Relaxed structures: amorphous Zn36Ga32Sn25Ge7 oxide

A learned potential made each cell by melting and quenching, and DFT then relaxed it at 0 K.

A cell of the glass, with its volume free (Ga12Ge3O58Sn10Zn14), relaxed in r2SCAN+rVV10:
97
Lattice="10.5931 0 0 0 10.5931 0 0 0 10.5931" pbc="T T T"
Sn 6.633 0.506 0.045
O 7.215 7.079 0.367
O 8.586 0.021 0.632
O 9.172 5.031 0.68
O 1.095 7.795 0.662
O 10.165 2.164 0.815
Ga 7.379 5.245 0.839
O 3.102 0.842 1.283
O 5.592 9.818 1.271
O 1.445 4.149 1.401
Sn 2.818 7.054 1.47
O 7.014 1.899 1.64
Sn 1.541 2.176 1.629
Ga 1.074 9.46 1.644
Zn 6.249 8.064 1.699
Ga 8.845 1.399 2.048
O 4.76 6.783 2.004
Zn 10.158 4.263 2.141
O 2.885 9 2.13
O 0.77 0.513 2.484
O 6.852 4.725 2.569
Sn 4.198 10.438 2.676
Ga 6.028 3.034 2.802
O 10.474 8.726 2.899
O 1.85 6.32 2.975
O 4.581 1.81 3.144
O 9.522 2.627 3.339
O 8.525 0.106 3.53
O 4.375 4.605 3.457
O 9.732 5.514 3.598
O 6.753 7.37 3.583
O 1.919 2.789 3.662
Ge 5.018 6.372 3.773
Zn 7.895 5.68 3.939
Sn 0.263 7.071 3.867
O 5.763 10.123 4.028
Zn 10.419 10.313 3.997
O 3.912 7.66 4.363
Ge 3.08 3.844 4.462
O 6.479 2.65 4.628
Sn 7.571 9.229 4.61
Zn 8.179 1.804 4.732
O 3.289 10.571 4.808
Zn 0.379 2.515 4.917
Ga 4.94 1.399 4.987
O 2.251 5.199 5.238
O 9.176 8.008 5.166
O 1.173 7.794 5.539
Zn 4.693 9.205 5.513
O 0.483 0.472 5.595
O 5.217 5.918 5.592
O 4.041 2.96 5.681
Ga 2.885 6.943 5.727
Zn 5.814 4.038 5.935
O 7.587 5.266 5.856
O 8.066 0.044 6.079
O 9.256 2.707 6.082
O 6.428 8.523 6.144
Sn 2.048 10.117 6.445
O 1.386 3.071 6.516
O 10.354 5.632 6.537
O 5.277 0.546 6.594
Ga 8.978 4.381 6.709
Ga 6.628 6.744 6.657
Zn 9.566 0.836 6.907
O 3.402 8.561 6.906
Ga 1.429 4.827 7.018
Sn 10.06 7.613 7.003
Zn 6.74 10.24 7.443
O 2.763 6.126 7.46
O 0.598 9.241 7.692
Zn 4.579 1.842 7.837
O 5.812 3.364 7.759
O 8.154 7.288 7.773
O 2.693 0.808 7.887
Zn 1.199 2.417 8.32
O 5.665 6.962 8.366
O 10.26 1.315 8.516
O 8.448 4.369 8.486
Sn 3.745 7.322 8.668
O 0.934 4.43 8.815
O 10.535 7.12 8.916
Ge 7.044 3.406 9.025
O 6.897 9.572 9.217
O 7.545 1.738 9.294
Ga 7.171 7.762 9.279
Ga 0.963 8.541 9.523
O 4.882 0.968 9.634
Zn 9.978 5.325 9.599
O 2.951 8.915 9.598
Sn 2.972 0.421 9.899
O 2.177 2.314 10.088
Ga 9.88 0.827 10.162
Zn 2.194 4.446 10.252
O 3.251 6.154 10.28
O 6.316 4.204 10.383
O 0.875 10.266 10.414

A cell of the glass, with its volume free (Ga14Ge3O62Sn10Zn15), relaxed in r2SCAN+rVV10:
104
Lattice="10.7689 0 0 0 10.7689 0 0 0 10.7689" pbc="T T T"
Sn 5.705 7.402 0.047
O 7.951 1.994 0.14
Zn 6.739 0.071 0.206
Sn 3.304 4.592 0.193
O 7.187 8.711 0.193
O 9.933 8.979 0.206
Zn 3.548 10.411 0.449
Ga 6.558 3.246 0.532
O 4.638 5.942 0.59
O 1.639 10.202 0.605
O 4.699 3.121 0.659
O 10.448 5.971 0.855
Zn 1.087 2.271 0.989
O 4.441 8.717 1.126
O 5.022 0.501 1.423
Ga 8.709 5.518 1.418
O 7.011 4.709 1.538
Ga 8.64 8.99 1.598
Zn 1.348 6.516 1.816
O 7.879 10.64 1.825
Zn 8.75 1.691 1.942
O 10.583 1.352 2.136
O 2.617 5.068 2.142
Ga 4.464 2.096 2.231
O 2.57 2.248 2.3
Zn 0.883 9.76 2.271
O 8.345 7.191 2.383
O 6.76 2.279 2.456
O 9.115 4.001 2.726
O 2.272 8.046 2.749
Ge 4.051 8.061 2.718
Zn 6.388 0.228 2.96
O 5.367 6.97 2.967
O 9.955 9.172 3.09
Ga 7.266 3.861 3.282
O 0.337 6.244 3.566
Ga 9.755 7.422 3.619
Sn 2.599 3.829 3.679
O 4.494 3.202 3.811
Ga 0.326 1.393 3.89
O 1.502 10.737 3.857
Ga 6.794 7.235 4.13
Zn 10.172 4.563 4.174
O 4.173 9.112 4.2
O 6.958 9.183 4.152
O 7.272 5.381 4.301
O 0.793 3.14 4.378
O 5.373 0.737 4.498
O 9.512 0.933 4.746
Ga 2.505 9.551 4.775
Zn 8.849 9.786 5.001
O 8.646 7.579 5.091
O 7.21 3.053 5.333
O 2.655 5.11 5.278
Zn 1.268 6.426 5.333
Ga 5.667 9.913 5.276
Zn 5.186 2.359 5.502
O 1.559 8.247 5.747
O 5.994 6.771 5.867
Ga 8.391 1.759 5.959
Ga 6.628 4.918 5.986
O 10.309 5.476 5.953
O 7.595 0.096 6.36
O 2.49 10.394 6.465
O 5.06 4.14 6.664
O 10.046 9.019 6.752
O 1.969 2.904 6.887
Sn 9.242 7.024 6.926
O 5.185 9.357 6.918
Zn 0.122 3.806 6.957
Ge 1.004 9.399 7.094
Sn 3.082 4.702 7.25
O 4.518 1.557 7.273
O 9.404 2.521 7.337
O 7.938 5.378 7.341
O 3.522 6.696 7.591
Sn 5.46 7.51 7.59
Sn 2.527 1.24 7.742
O 0.704 0.257 7.988
O 1.202 5.125 7.994
O 7.688 8.24 7.955
Ga 7.761 10.124 8.048
Zn 5.24 2.981 8.391
Zn 4.79 10.53 8.422
O 1.406 8.715 8.72
O 9.997 6.825 8.755
O 3.708 4.005 9.031
O 6.067 6.24 8.998
O 9.117 0.058 9.092
O 6.485 0.192 9.109
Ge 7.63 5.162 9.109
Ga 2.803 7.551 9.117
Sn 9.189 2.134 9.327
O 4.524 8.374 9.321
O 3.261 0.423 9.401
O 6.765 3.621 9.362
O 9.344 4.203 9.5
Sn 0.328 5.381 9.801
Zn 8.745 7.92 9.807
Sn 0.275 10.325 9.911
O 0.13 1.579 10.181
O 2.089 6.431 10.387
O 7.959 6.209 10.516
O 1.432 3.866 10.689

A cell of the glass, with its volume free (Ga12Ge3O58Sn10Zn14), relaxed in r2SCAN+rVV10:
97
Lattice="10.6166 0 0 0 10.6166 0 0 0 10.6166" pbc="T T T"
O 1.107 9.619 0.121
O 9.884 7.551 0.199
O 10.29 4.671 0.321
Ga 6.124 6.082 0.306
O 4.521 10.233 0.635
O 8.153 2.443 0.684
Zn 4.29 3.402 0.669
O 1.963 6.565 1.012
Ge 0.385 0.344 1.094
O 2.217 3.482 1.126
O 4.776 7.385 1.245
Sn 8.519 4.279 1.344
Ga 0.714 8.071 1.33
O 9.444 10.204 1.35
Zn 7.878 0.766 1.524
O 5.201 4.858 1.516
O 7.755 6.131 1.572
Ga 5.427 9.061 1.628
O 7.304 8.796 1.782
Zn 1.077 4.865 1.957
O 4.368 1.996 2.092
Ga 3.236 7.274 2.256
Ga 2.596 2.154 2.371
O 2.128 8.742 2.436
O 1.188 0.984 2.464
O 9.954 4.159 2.805
O 10.082 7.652 2.852
O 7.337 3.872 3.146
Sn 8.058 7.389 3.085
Ga 5.794 4.907 3.241
O 7.22 0.818 3.323
Zn 5.252 0.903 3.346
O 4.908 9.507 3.412
O 1.639 5.692 3.735
O 6.339 6.599 3.853
O 2.542 2.818 4.089
O 3.836 7.153 4.06
Zn 2.777 9.526 4.154
O 9.673 10.577 4.387
Sn 8.857 4.02 4.492
O 4.489 4.48 4.545
O 7.456 8.782 4.536
Sn 0.215 6.887 4.579
Ge 7.958 10.51 4.612
O 8.905 6.099 4.685
Ga 3.092 5.736 4.925
Sn 5.455 8.145 4.941
O 1.388 8.402 5.037
O 4.98 1.615 5.112
Ga 1.24 2.111 5.216
O 1.812 0.371 5.295
Ge 3.947 2.972 5.415
O 10.295 2.971 5.445
Sn 0.226 9.87 5.832
O 4.002 9.223 5.854
O 7.814 3.659 6.1
O 7.384 0.37 6.191
O 9.723 8.165 6.153
O 0.635 5.912 6.315
Zn 6.529 2.168 6.476
O 2.403 2.963 6.485
Zn 8.133 7.033 6.639
O 6.255 7.398 6.671
O 3.254 5.626 6.752
O 4.911 3.216 7.041
O 10.263 0.687 7.219
Zn 9.328 2.944 7.286
Ga 0.26 7.353 7.535
Sn 1.657 4.63 7.574
O 1.229 9.016 7.659
Sn 3.412 9.731 7.661
Zn 8.262 0.257 7.939
Zn 4.594 4.774 8.048
O 4.964 0.332 8.168
O 9.256 6.61 8.207
O 7.772 2.119 8.254
O 2.371 0.644 8.446
Zn 3.736 2.122 8.364
O 0.079 3.732 8.37
Zn 5.582 7.548 8.482
O 3.811 8.237 8.834
O 1.233 6.308 8.898
O 9.297 9.599 8.948
Sn 0.531 10.544 8.904
O 2.823 3.791 9.047
O 4.806 5.895 9.5
Ga 10.075 6.011 9.727
Ga 7.128 2.877 9.78
O 5.32 2.359 9.941
Zn 2.995 6.781 9.861
O 6.88 7.61 9.916
Ga 5.434 0.423 9.958
Zn 1.046 3.255 10.103
O 7.36 4.668 10.193
O 7.209 0.008 10.337
O 0.276 1.436 10.297
Sn 8.313 8.867 10.557

A cell of the glass, with its volume free (Ga12Ge3O58Sn10Zn14), relaxed in r2SCAN+rVV10:
97
Lattice="10.5493 0 0 0 10.5493 0 0 0 10.5493" pbc="T T T"
O 4.283 9.037 0.234
Sn 2.988 2.368 0.328
Ga 5.762 4.92 0.474
Ga 5.391 7.625 0.503
O 1.241 9.955 0.596
Zn 7.394 2.001 0.708
Zn 2.822 5.611 0.7
O 9.726 7.971 0.849
Zn 2.579 8.616 0.965
O 1.165 2.332 1.093
O 0.882 5.263 1.059
O 9.215 3.052 1.164
O 4.117 3.788 1.208
Ga 5.138 10.387 1.242
O 9.072 0.17 1.5
O 6.558 3.639 1.629
Zn 7.938 7.379 1.684
O 3.764 1.1 1.768
O 6.185 6.352 1.823
O 6.328 9.166 2.072
Sn 10.547 9.337 2.065
O 6.272 1.195 2.311
O 8.994 5.857 2.272
O 3.569 6.795 2.352
Sn 10.191 1.868 2.462
Zn 8.147 4.223 2.538
O 1.151 7.714 2.677
Sn 5.019 2.802 2.83
Sn 0.306 5.738 2.919
O 3.191 9.391 2.889
O 0.79 0.366 3.232
Sn 7.544 10.356 3.165
O 8.848 8.747 3.265
Ga 2.67 0.576 3.402
Ga 5.216 6.359 3.405
O 3.009 2.526 3.608
O 0.276 3.522 3.572
O 8.682 1.39 3.74
Ge 2.865 7.835 3.702
O 5 4.581 3.949
O 1.982 5.515 4.2
O 8.011 4.034 4.513
O 7.127 6.678 4.634
O 10.106 6.445 4.694
O 4.432 7.446 4.664
O 5.69 2.231 4.804
Ga 8.745 7.682 4.785
Sn 1.859 3.6 4.87
O 6.585 10.003 4.959
O 3.107 0.412 5.221
Zn 7.797 2.269 5.206
O 1.915 8.065 5.224
Zn 4.977 0.469 5.48
Ga 4.956 3.744 5.634
Ge 7.59 5.291 5.637
Ga 1.142 6.39 5.721
O 9.028 8.873 6.115
O 3.294 3.472 6.296
O 0.767 4.453 6.362
Zn 2.362 9.69 6.374
O 8.256 1.016 6.521
O 6.242 4.62 6.641
Zn 4.873 7.471 6.585
O 8.608 5.997 6.877
Sn 7.354 9.758 6.888
O 5.621 0.404 7.397
O 8.653 3.464 7.4
O 6.565 7.988 7.368
O 3.585 6.095 7.485
O 0.813 6.797 7.472
O 3.757 8.831 7.484
Ga 9.946 4.859 7.557
Zn 10.14 8.449 7.603
O 1.224 9.458 7.984
Zn 3.296 4.294 8.133
Sn 9.016 1.591 8.256
Sn 2.503 7.579 8.322
Ga 6.905 3.735 8.359
O 5.09 2.994 8.472
O 8.566 10.169 8.612
Zn 7.474 6.83 8.683
Ge 4.995 1.224 8.814
O 9.345 7.446 9.018
O 0.183 1.9 9.159
O 3.242 1.107 9.303
Zn 1.262 0.22 9.402
O 7.584 2.305 9.388
O 10.179 4.911 9.389
O 6.916 5.111 9.548
O 2.277 3.872 9.727
O 1.812 7.221 10.149
Zn 8.6 9.041 10.122
Ga 10.515 6.616 10.247
O 5.771 0.838 10.333
O 4.482 6.123 10.343
Ga 0.273 3.526 10.447
O 7.075 7.859 10.385

A cell of the glass, with its volume free (Ga12Ge3O58Sn10Zn14), relaxed in r2SCAN+rVV10:
97
Lattice="10.5292 0 0 0 10.5292 0 0 0 10.5292" pbc="T T T"
Ga 8.569 7.147 0.174
Zn 6.222 2.853 0.272
O 9.873 8.463 0.266
Zn 9.22 3.943 0.378
Zn 1.111 2.277 0.472
O 1.452 6.552 0.506
O 4.275 7.055 0.566
O 10.4 0.768 0.722
O 5.66 4.64 0.663
O 4.807 1.544 0.812
O 2.724 4.187 0.817
O 7.49 10.321 1.173
O 7.803 3.086 1.387
O 0.214 3.674 1.584
O 1.931 9.045 1.628
Ga 0.466 7.935 1.674
Ga 9.188 0.009 1.828
Ga 1.278 5.184 1.831
O 7.806 6.834 1.826
Zn 6.079 6.014 1.851
Zn 3.674 2.938 2.036
Zn 5.887 0.219 2.104
O 2.251 1.6 2.072
Sn 3.493 7.742 2.273
O 4.345 9.673 2.266
O 10.364 6.435 2.566
O 2.582 5.959 2.933
O 9.857 9.123 2.905
Ge 7.92 2.551 3.048
Zn 0.521 2.303 3.123
O 5.177 7.049 3.145
O 9.235 1.382 3.168
Sn 2.749 10.512 3.189
O 6.554 1.498 3.527
Sn 8.761 7.36 3.541
O 4.315 3.821 3.616
O 2.494 8.463 3.939
O 8.278 3.847 4.117
O 7.335 8.846 4.06
O 1.052 0.481 4.19
O 1.412 3.542 4.352
O 3.626 1.1 4.661
Zn 5.111 2.361 4.686
Sn 2.892 4.878 4.654
O 7.505 6.281 4.829
Ga 0.093 9.547 4.776
Sn 5.947 7.63 4.907
Zn 7.558 0.072 4.981
O 10.06 7.75 5.018
O 4.493 9.06 5.232
Zn 2.021 1.901 5.38
O 4.388 6.422 5.64
Ge 2.967 7.933 5.628
O 1.874 6.439 5.723
O 9.294 10.338 5.822
Sn 7.74 4.499 5.92
O 5.874 3.66 6.061
O 1.527 9.09 6.159
O 6.28 0.788 6.25
O 3.315 4.074 6.484
Ga 0.104 6.807 6.491
O 9.702 5.16 6.56
O 6.375 8.355 6.849
O 8.558 2.801 6.905
Sn 5.051 9.952 6.995
O 1.25 2.312 7.07
Ga 4.804 5.124 7.154
O 6.778 5.54 7.439
O 3.483 8.52 7.434
Zn 5.595 2.351 7.492
O 9.122 7.719 7.53
Ga 9.327 9.566 7.488
Sn 10.337 3.545 7.589
O 4.012 1.064 7.725
Ga 7.386 7.209 7.903
Ge 1.786 9.01 7.971
Ga 2.642 3.148 8.089
O 1.087 7.324 8.147
O 0.384 10.025 8.344
Ga 8.246 1.782 8.523
O 1.263 4.527 8.636
O 4.258 6.27 8.589
O 8.189 10.49 8.555
O 4.336 3.702 8.753
O 6.585 2.127 9.109
O 5.258 9.779 9.198
O 9.61 2.778 9.324
Zn 4.344 8.043 9.406
Ga 0.659 6.096 9.468
O 2.316 1.951 9.578
O 2.585 9.55 9.577
Sn 3.85 0.706 9.749
O 7.152 7.712 9.666
O 9.413 5.665 9.938
Zn 7.106 9.702 9.949
Sn 4.023 5.152 10.219
Zn 0.716 9.945 10.303
